Relaxed crystal structures

LiCoSi2 (Cmcm), relaxed in PBE:
{"group": "Cmcm", "cell": {"a": 3.764, "b": 8.848, "c": 6.176}, "sites": [["Li", "4c", 0, 0.0731, 0.25], ["Co", "4c", 0, 0.7924, 0.25], ["Si", "8f", 0, 0.3596, 0.0491]]}

LiNiSi2 (Cmcm), relaxed in PBE:
{"group": "Cmcm", "cell": {"a": 3.847, "b": 8.86, "c": 6.135}, "sites": [["Li", "4c", 0, 0.0755, 0.25], ["Ni", "4c", 0, 0.7938, 0.25], ["Si", "8f", 0, 0.3638, 0.0498]]}

MgCoSi2 (Cmcm), relaxed in PBE:
{"group": "Cmcm", "cell": {"a": 3.626, "b": 8.945, "c": 6.847}, "sites": [["Mg", "4c", 0, 0.0614, 0.25], ["Co", "4c", 0, 0.7823, 0.25], ["Si", "8f", 0, 0.3488, 0.048]]}
